Relaxed structures from a DFT study of Ti at the coincidence interface of Ru(0001) with Ti-terminated TiN(111)

They can include metastable forms and reference structures, such as a clean host or a free molecule. Learned potentials proposed many of the starting structures, and made any amorphous part.

A slab (N39Ru95Ti53, net moment 8.2 μB), relaxed in r2SCAN with the first 42 atoms held:
187
Lattice="10.8172 0 0 -5.4086 9.368 0 0 0 33.02" pbc="T T F"
N 9.146 0.509 12.517
N 1.241 1.209 12.483
N 4.123 1.935 12.506
N 7.038 2.648 12.53
N -0.829 3.342 12.506
N 2.091 4.081 12.517
N 4.997 4.837 12.53
N -2.904 5.509 12.53
N 5.836 7.718 12.506
N -2.106 8.404 12.517
N 0.021 6.216 12.559
N 2.923 7.017 12.559
N 0.777 9.129 12.559
Ti 0.005 0.037 13.664
Ti 2.873 0.724 13.664
Ti 5.772 1.468 13.702
Ti 8.705 2.208 13.712
Ti 0.844 2.865 13.664
Ti 3.782 3.613 13.712
Ti 6.649 4.331 13.696
Ti -1.25 5.003 13.702
Ti 1.758 5.74 13.688
Ti 4.608 6.523 13.702
Ti -3.357 7.173 13.712
Ti -0.503 7.863 13.688
Ti 2.466 8.76 13.688
Ru 1.241 1.209 15.93
Ru 3.972 1.2 15.915
Ru 6.758 1.179 15.923
Ru 9.415 1.167 15.922
Ru 2.525 3.518 15.922
Ru 5.323 3.512 15.897
Ru -0.117 3.578 15.915
Ru 8.022 3.593 15.897
Ru 3.865 5.813 15.923
Ru 6.602 5.89 15.897
Ru -1.492 6.002 15.923
Ru 5.276 8.216 15.915
Ru -2.811 8.309 15.922
Ru 1.175 5.907 16.024
Ru 2.613 8.171 16.024
Ru -0.067 8.285 16.024
Ti 10.809 0.005 6.503
Ti 2.908 0.729 6.503
Ti 5.818 1.448 6.503
Ti 8.728 2.169 6.502
Ti 0.822 2.892 6.503
Ti 3.737 3.613 6.502
Ti 6.649 4.332 6.5
Ti -1.256 5.054 6.503
Ti 1.656 5.774 6.507
Ti 4.568 6.492 6.503
Ti -3.335 7.213 6.502
Ti -0.422 7.935 6.507
Ti 2.488 8.654 6.507
N 4.569 0.247 7.622
N 7.478 0.968 7.622
N -0.425 1.689 7.617
N 2.49 2.412 7.617
N 5.4 3.132 7.618
N 8.313 3.849 7.618
N 0.41 4.572 7.622
N 3.322 5.296 7.622
N 6.236 6.013 7.618
N -1.669 6.731 7.622
N 1.241 7.454 7.625
N 4.152 8.175 7.622
N -3.75 8.894 7.617
Ti 9.142 0.491 8.828
Ti 1.241 1.209 8.821
Ti 4.154 1.928 8.83
Ti 7.062 2.649 8.828
Ti -0.838 3.372 8.829
Ti 2.078 4.093 8.828
Ti 4.987 4.816 8.828
Ti -2.917 5.53 8.828
Ti -0.003 6.252 8.837
Ti 2.905 6.977 8.836
Ti 5.816 7.695 8.829
Ti -2.088 8.41 8.828
Ti 0.822 9.133 8.837
N 10.809 0.006 10.068
N 2.907 0.728 10.068
N 5.812 1.45 10.081
N 8.722 2.166 10.074
N 0.824 2.892 10.068
N 3.738 3.619 10.074
N 6.649 4.332 10.078
N -1.254 5.047 10.081
N 1.66 5.777 10.089
N 4.573 6.498 10.081
N -3.329 7.209 10.074
N -0.421 7.93 10.089
N 2.484 8.656 10.089
Ti 4.563 0.242 11.334
Ti 7.467 0.97 11.333
Ti -0.428 1.68 11.323
Ti 2.483 2.419 11.323
Ti 5.387 3.137 11.324
Ti 8.314 3.835 11.324
Ti 0.416 4.569 11.334
Ti 3.329 5.304 11.333
Ti 6.247 6.022 11.325
Ti -1.666 6.72 11.333
Ti 4.151 8.183 11.334
Ti -3.742 8.895 11.323
Ti 1.241 7.454 11.361
Ru -0.113 2.006 18.048
Ru 6.646 4.332 18.027
Ru -4.182 9.01 18.042
Ru 2.602 1.983 18.05
Ru 5.324 1.983 18.057
Ru 8.02 2.009 18.063
Ru 1.226 4.331 18.078
Ru 3.95 4.305 18.053
Ru -1.471 4.358 18.06
Ru 2.588 6.647 18.108
Ru -2.844 6.683 18.052
Ru -0.134 6.69 18.117
Ru 5.275 6.653 18.058
Ru -1.46 9.026 18.073
Ru 1.263 9.026 18.111
Ru 3.949 9.007 18.07
Ru 1.242 1.207 20.151
Ru 3.948 1.215 20.172
Ru 6.658 1.221 20.178
Ru 9.355 1.212 20.161
Ru 2.595 3.54 20.162
Ru 5.301 3.547 20.165
Ru -0.122 3.551 20.196
Ru 7.996 3.556 20.16
Ru -1.483 5.9 20.169
Ru 1.23 5.89 20.19
Ru 3.951 5.876 20.172
Ru 6.639 5.89 20.162
Ru -2.825 8.238 20.166
Ru -0.115 8.246 20.198
Ru 2.6 8.231 20.195
Ru 5.299 8.225 20.166
Ru -0.113 1.979 22.308
Ru 2.58 1.993 22.329
Ru 5.294 1.992 22.334
Ru 8.01 1.998 22.331
Ru -1.476 4.339 22.311
Ru 1.245 4.336 22.312
Ru 3.939 4.329 22.332
Ru 6.646 4.333 22.32
Ru -2.823 6.676 22.332
Ru -0.117 6.665 22.332
Ru 2.589 6.67 22.333
Ru 5.292 6.674 22.339
Ru -4.174 9.02 22.329
Ru -1.473 9.018 22.332
Ru 1.239 9.019 22.335
Ru 3.946 9.02 22.33
Ru 1.251 1.199 24.478
Ru 3.937 1.213 24.464
Ru 6.651 1.213 24.462
Ru 9.336 1.199 24.475
Ru 2.606 3.545 24.476
Ru 7.98 3.545 24.474
Ti -0.117 3.551 24.526
Ru 5.295 3.557 24.475
Ru -1.471 5.911 24.474
Ru 1.238 5.91 24.479
Ru 3.942 5.892 24.473
Ru 6.646 5.892 24.473
Ru -2.823 8.234 24.475
Ru -0.116 8.231 24.466
Ru 2.594 8.233 24.479
Ru 5.295 8.237 24.475
Ru -0.116 1.979 26.526
Ru 2.599 1.988 26.511
Ru 5.296 1.988 26.514
Ru 7.988 1.986 26.513
Ru -1.474 4.335 26.526
Ru 1.246 4.338 26.527
Ru 3.951 4.327 26.519
Ru 6.64 4.326 26.518
Ru -2.815 6.684 26.518
Ru -0.117 6.686 26.511
Ru 2.589 6.68 26.517
Ru 5.296 6.673 26.522
Ru -4.161 9.012 26.518
Ru -1.46 9.02 26.512
Ru 1.235 9.02 26.511
Ru 3.936 9.014 26.518

A slab (N39Ru96Ti53, net moment 8.4 μB), relaxed in r2SCAN with the first 42 atoms held:
188
Lattice="10.8172 0 0 -5.4086 9.368 0 0 0 33.02" pbc="T T F"
N 9.146 0.509 12.517
N 1.241 1.209 12.483
N 4.123 1.935 12.506
N 7.038 2.648 12.53
N -0.829 3.342 12.506
N 2.091 4.081 12.517
N 4.997 4.837 12.53
N -2.904 5.509 12.53
N 5.836 7.718 12.506
N -2.106 8.404 12.517
N 0.021 6.216 12.559
N 2.923 7.017 12.559
N 0.777 9.129 12.559
Ti 0.005 0.037 13.664
Ti 2.873 0.724 13.664
Ti 5.772 1.468 13.702
Ti 8.705 2.208 13.712
Ti 0.844 2.865 13.664
Ti 3.782 3.613 13.712
Ti 6.649 4.331 13.696
Ti -1.25 5.003 13.702
Ti 1.758 5.74 13.688
Ti 4.608 6.523 13.702
Ti -3.357 7.173 13.712
Ti -0.503 7.863 13.688
Ti 2.466 8.76 13.688
Ru 1.241 1.209 15.93
Ru 3.972 1.2 15.915
Ru 6.758 1.179 15.923
Ru 9.415 1.167 15.922
Ru 2.525 3.518 15.922
Ru 5.323 3.512 15.897
Ru -0.117 3.578 15.915
Ru 8.022 3.593 15.897
Ru 3.865 5.813 15.923
Ru 6.602 5.89 15.897
Ru -1.492 6.002 15.923
Ru 5.276 8.216 15.915
Ru -2.811 8.309 15.922
Ru 1.175 5.907 16.024
Ru 2.613 8.171 16.024
Ru -0.067 8.285 16.024
Ti -0.001 6.261 4.439
Ti 10.808 0.005 6.49
Ti 2.913 0.726 6.494
Ti 5.815 1.436 6.492
Ti 8.729 2.174 6.493
Ti 0.812 2.931 6.485
Ti 3.729 3.622 6.491
Ti 6.663 4.335 6.488
Ti -1.225 5.082 6.528
Ti 1.616 5.787 6.533
Ti 4.563 6.49 6.494
Ti -3.295 7.202 6.484
Ti -0.413 7.893 6.534
Ti 2.46 8.626 6.489
N 4.564 0.26 7.622
N 7.481 0.962 7.605
N -0.423 1.691 7.599
N 2.484 2.412 7.599
N 5.4 3.132 7.601
N 8.305 3.837 7.618
N 3.337 5.294 7.622
N 6.239 6.018 7.6
N 4.15 8.176 7.604
N -3.751 8.891 7.598
N 0.409 4.573 7.664
N -1.667 6.73 7.665
N 1.241 7.454 7.668
Ti 9.141 0.489 8.814
Ti 1.24 1.211 8.806
Ti 4.149 1.936 8.822
Ti 7.058 2.641 8.821
Ti -0.846 3.361 8.831
Ti 2.089 4.09 8.829
Ti 4.997 4.816 8.821
Ti -2.925 5.522 8.829
Ti 2.918 6.976 8.837
Ti 5.82 7.695 8.816
Ti -2.093 8.423 8.828
Ti 0.819 9.143 8.838
Ti -0.003 6.252 8.895
N 10.809 0.006 10.06
N 2.903 0.734 10.065
N 5.809 1.452 10.08
N 8.719 2.16 10.071
N 0.824 2.891 10.066
N 3.742 3.62 10.073
N 6.649 4.328 10.077
N -1.258 5.041 10.09
N 1.667 5.776 10.099
N 4.579 6.498 10.077
N -3.33 7.209 10.072
N -0.424 7.937 10.099
N 2.485 8.656 10.087
Ti 4.564 0.241 11.331
Ti 7.47 0.971 11.331
Ti -0.428 1.679 11.32
Ti 2.483 2.416 11.321
Ti 5.387 3.137 11.32
Ti 8.315 3.837 11.321
Ti 0.417 4.566 11.339
Ti 3.328 5.303 11.329
Ti 6.244 6.024 11.323
Ti -1.669 6.722 11.337
Ti 4.152 8.184 11.332
Ti -3.744 8.895 11.321
Ti 1.243 7.456 11.366
Ru -0.113 2.002 18.044
Ru 2.601 1.983 18.045
Ru 6.647 4.332 18.03
Ru -4.182 9.01 18.045
Ru 5.324 1.984 18.055
Ru 8.02 2.008 18.055
Ru 1.228 4.332 18.074
Ru 3.948 4.305 18.056
Ru -1.475 4.361 18.056
Ru 2.587 6.647 18.111
Ru -2.844 6.682 18.056
Ru -0.136 6.691 18.111
Ru 5.274 6.652 18.056
Ru -1.461 9.025 18.073
Ru 1.264 9.026 18.11
Ru 3.949 9.007 18.073
Ru 1.239 1.209 20.157
Ru 3.947 1.216 20.169
Ru 6.659 1.222 20.175
Ru 9.357 1.213 20.168
Ru 2.592 3.543 20.168
Ru 5.301 3.547 20.166
Ru -0.122 3.551 20.169
Ru 7.999 3.557 20.166
Ru -1.484 5.896 20.176
Ru 1.231 5.887 20.196
Ru 3.949 5.875 20.176
Ru 6.641 5.889 20.166
Ru -2.825 8.238 20.168
Ru -0.115 8.245 20.196
Ru 2.6 8.231 20.196
Ru 5.299 8.227 20.169
Ru -0.113 1.991 22.329
Ru 2.588 1.988 22.329
Ru 5.294 1.99 22.332
Ru 8.002 1.992 22.333
Ru -1.468 4.334 22.332
Ru 1.236 4.329 22.33
Ru 3.94 4.328 22.333
Ru 6.645 4.333 22.321
Ru -2.824 6.677 22.333
Ru -0.118 6.674 22.333
Ru 2.59 6.672 22.333
Ru 5.292 6.674 22.333
Ru -4.174 9.019 22.329
Ru -1.471 9.019 22.33
Ru 1.238 9.019 22.333
Ru 3.945 9.018 22.33
Ru 1.236 1.21 24.47
Ru 3.94 1.21 24.47
Ru 6.645 1.211 24.467
Ru 9.35 1.209 24.469
Ru -0.116 3.55 24.469
Ru 2.588 3.551 24.469
Ru 5.294 3.552 24.467
Ru 7.996 3.552 24.467
Ru -1.47 5.893 24.467
Ru 1.236 5.892 24.472
Ru 3.942 5.893 24.467
Ru 6.645 5.892 24.467
Ru -2.82 8.237 24.469
Ru -0.117 8.236 24.472
Ru 2.59 8.236 24.472
Ru 5.294 8.236 24.47
Ru -0.116 1.99 26.514
Ru 2.59 1.992 26.514
Ru 5.295 1.993 26.515
Ru 7.998 1.992 26.515
Ru -1.47 4.332 26.515
Ru 1.236 4.333 26.513
Ru 3.943 4.332 26.515
Ru 6.646 4.333 26.514
Ru -2.82 6.673 26.515
Ru -0.116 6.676 26.513
Ru 2.588 6.673 26.513
Ru 5.296 6.673 26.515
Ru -4.17 9.015 26.514
Ru -1.466 9.017 26.513
Ru 1.24 9.016 26.512
Ru 3.942 9.016 26.513

A slab (N39Ru96Ti53, net moment 3.9 μB), relaxed in r2SCAN with the first 42 atoms held:
188
Lattice="10.8172 0 0 -5.4086 9.368 0 0 0 33.02" pbc="T T F"
N 9.146 0.509 12.517
N 1.241 1.209 12.483
N 4.123 1.935 12.506
N 7.038 2.648 12.53
N -0.829 3.342 12.506
N 2.091 4.081 12.517
N 4.997 4.837 12.53
N -2.904 5.509 12.53
N 5.836 7.718 12.506
N -2.106 8.404 12.517
N 0.021 6.216 12.559
N 2.923 7.017 12.559
N 0.777 9.129 12.559
Ti 0.005 0.037 13.664
Ti 2.873 0.724 13.664
Ti 5.772 1.468 13.702
Ti 8.705 2.208 13.712
Ti 0.844 2.865 13.664
Ti 3.782 3.613 13.712
Ti 6.649 4.331 13.696
Ti -1.25 5.003 13.702
Ti 1.758 5.74 13.688
Ti 4.608 6.523 13.702
Ti -3.357 7.173 13.712
Ti -0.503 7.863 13.688
Ti 2.466 8.76 13.688
Ru 1.241 1.209 15.93
Ru 3.972 1.2 15.915
Ru 6.758 1.179 15.923
Ru 9.415 1.167 15.922
Ru 2.525 3.518 15.922
Ru 5.323 3.512 15.897
Ru -0.117 3.578 15.915
Ru 8.022 3.593 15.897
Ru 3.865 5.813 15.923
Ru 6.602 5.89 15.897
Ru -1.492 6.002 15.923
Ru 5.276 8.216 15.915
Ru -2.811 8.309 15.922
Ru 1.175 5.907 16.024
Ru 2.613 8.171 16.024
Ru -0.067 8.285 16.024
Ti 0.001 6.265 4.445
Ti 10.808 0.005 6.486
Ti 2.912 0.726 6.493
Ti 5.814 1.433 6.492
Ti 8.73 2.173 6.492
Ti 0.811 2.932 6.48
Ti 3.727 3.625 6.492
Ti 6.666 4.335 6.489
Ti -1.225 5.083 6.535
Ti 1.616 5.786 6.54
Ti 4.563 6.492 6.493
Ti -3.294 7.203 6.479
Ti -0.412 7.894 6.541
Ti 2.459 8.623 6.484
N 4.563 0.26 7.621
N 7.481 0.963 7.603
N -0.423 1.69 7.598
N 2.485 2.412 7.598
N 5.401 3.132 7.598
N 8.306 3.837 7.617
N 3.337 5.295 7.621
N 6.239 6.018 7.599
N 4.151 8.177 7.603
N -3.751 8.892 7.598
N 0.409 4.572 7.666
N -1.668 6.731 7.667
N 1.241 7.454 7.671
Ti 9.14 0.488 8.812
Ti 1.24 1.213 8.805
Ti 4.151 1.935 8.822
Ti 7.058 2.644 8.82
Ti -0.846 3.361 8.832
Ti 2.088 4.09 8.831
Ti 4.995 4.814 8.82
Ti -2.925 5.523 8.831
Ti 2.918 6.976 8.838
Ti 5.821 7.694 8.814
Ti -2.094 8.423 8.83
Ti 0.82 9.143 8.84
Ti -0.003 6.252 8.895
N 10.809 0.006 10.059
N 2.903 0.734 10.065
N 5.809 1.453 10.08
N 8.719 2.16 10.071
N 0.824 2.89 10.065
N 3.742 3.62 10.073
N 6.648 4.328 10.077
N -1.258 5.041 10.09
N 1.667 5.776 10.099
N 4.58 6.498 10.077
N -3.33 7.21 10.071
N -0.424 7.937 10.099
N 2.485 8.656 10.086
Ti 4.564 0.241 11.332
Ti 7.47 0.971 11.33
Ti -0.427 1.679 11.319
Ti 2.484 2.416 11.32
Ti 5.387 3.137 11.32
Ti 8.315 3.837 11.322
Ti 0.417 4.566 11.34
Ti 3.328 5.303 11.33
Ti 6.244 6.024 11.322
Ti -1.67 6.722 11.338
Ti 4.152 8.184 11.331
Ti -3.744 8.895 11.32
Ti 1.244 7.456 11.367
Ru -0.113 2.002 18.044
Ru 2.601 1.983 18.045
Ru 6.647 4.332 18.03
Ru -4.182 9.01 18.045
Ru 5.324 1.983 18.055
Ru 8.02 2.008 18.055
Ru 1.228 4.332 18.074
Ru 3.948 4.305 18.056
Ru -1.475 4.361 18.056
Ru 2.587 6.647 18.111
Ru -2.844 6.682 18.056
Ru -0.135 6.691 18.111
Ru 5.275 6.652 18.056
Ru -1.461 9.025 18.073
Ru 1.264 9.026 18.11
Ru 3.949 9.007 18.073
Ru 1.239 1.209 20.157
Ru 3.947 1.216 20.169
Ru 6.659 1.222 20.175
Ru 9.358 1.213 20.168
Ru 2.592 3.543 20.168
Ru 5.301 3.547 20.166
Ru -0.122 3.551 20.169
Ru 7.999 3.557 20.166
Ru -1.484 5.896 20.176
Ru 1.231 5.887 20.196
Ru 3.949 5.875 20.176
Ru 6.641 5.889 20.166
Ru -2.824 8.238 20.167
Ru -0.115 8.245 20.196
Ru 2.6 8.231 20.196
Ru 5.299 8.227 20.169
Ru -0.113 1.991 22.329
Ru 2.588 1.988 22.329
Ru 5.294 1.99 22.332
Ru 8.002 1.992 22.333
Ru -1.468 4.334 22.332
Ru 1.236 4.329 22.33
Ru 3.94 4.328 22.333
Ru 6.645 4.333 22.321
Ru -2.823 6.677 22.332
Ru -0.118 6.674 22.333
Ru 2.59 6.672 22.333
Ru 5.292 6.674 22.333
Ru -4.174 9.019 22.328
Ru -1.471 9.019 22.33
Ru 1.238 9.019 22.333
Ru 3.945 9.018 22.33
Ru 1.236 1.21 24.47
Ru 3.94 1.21 24.47
Ru 6.645 1.211 24.467
Ru 9.35 1.209 24.469
Ru -0.116 3.55 24.469
Ru 2.588 3.551 24.469
Ru 5.294 3.552 24.467
Ru 7.996 3.552 24.467
Ru -1.47 5.893 24.467
Ru 1.236 5.892 24.472
Ru 3.942 5.893 24.467
Ru 6.645 5.892 24.467
Ru -2.82 8.237 24.469
Ru -0.117 8.236 24.472
Ru 2.59 8.235 24.472
Ru 5.294 8.236 24.47
Ru -0.116 1.99 26.514
Ru 2.59 1.992 26.514
Ru 5.295 1.993 26.515
Ru 7.998 1.992 26.515
Ru -1.47 4.332 26.515
Ru 1.236 4.333 26.513
Ru 3.943 4.332 26.515
Ru 6.646 4.333 26.514
Ru -2.82 6.673 26.515
Ru -0.116 6.676 26.512
Ru 2.588 6.672 26.513
Ru 5.296 6.673 26.515
Ru -4.17 9.015 26.514
Ru -1.466 9.017 26.513
Ru 1.24 9.016 26.512
Ru 3.942 9.016 26.513
